Relaxed crystal structures

MnFeCo (Pnma), relaxed in r2SCAN:
{"group": "Pnma", "cell": {"a": 5.806, "b": 2.889, "c": 8.768}, "sites": [["Mn", "4c", 0.122, 0.25, 0.2515], ["Fe", "4c", 0.1328, 0.25, 0.5661], ["Co", "4c", 0.1214, 0.25, 0.9229]]}

MnFeCo (Pnma), relaxed in r2SCAN:
{"group": "Pnma", "cell": {"a": 5.924, "b": 2.88, "c": 8.714}, "sites": [["Fe", "4c", 0.1236, 0.25, 0.2602], ["Mn", "4c", 0.1481, 0.25, 0.5732], ["Co", "4c", 0.1088, 0.25, 0.9052]]}

MnFeCo (Pnma), relaxed in PBE:
{"group": "Pnma", "cell": {"a": 5.675, "b": 2.823, "c": 8.707}, "sites": [["Co", "4c", 0.1254, 0.25, 0.2505], ["Mn", "4c", 0.1254, 0.25, 0.5867], ["Fe", "4c", 0.1229, 0.25, 0.9139]]}

Mn2Co (Pnma), relaxed in r2SCAN:
{"group": "Pnma", "cell": {"a": 5.586, "b": 3.192, "c": 8.433}, "sites": [["Mn", "4c", 0.1221, 0.25, 0.2509], ["Mn", "4c", 0.1331, 0.25, 0.581], ["Co", "4c", 0.1239, 0.25, 0.918]]}
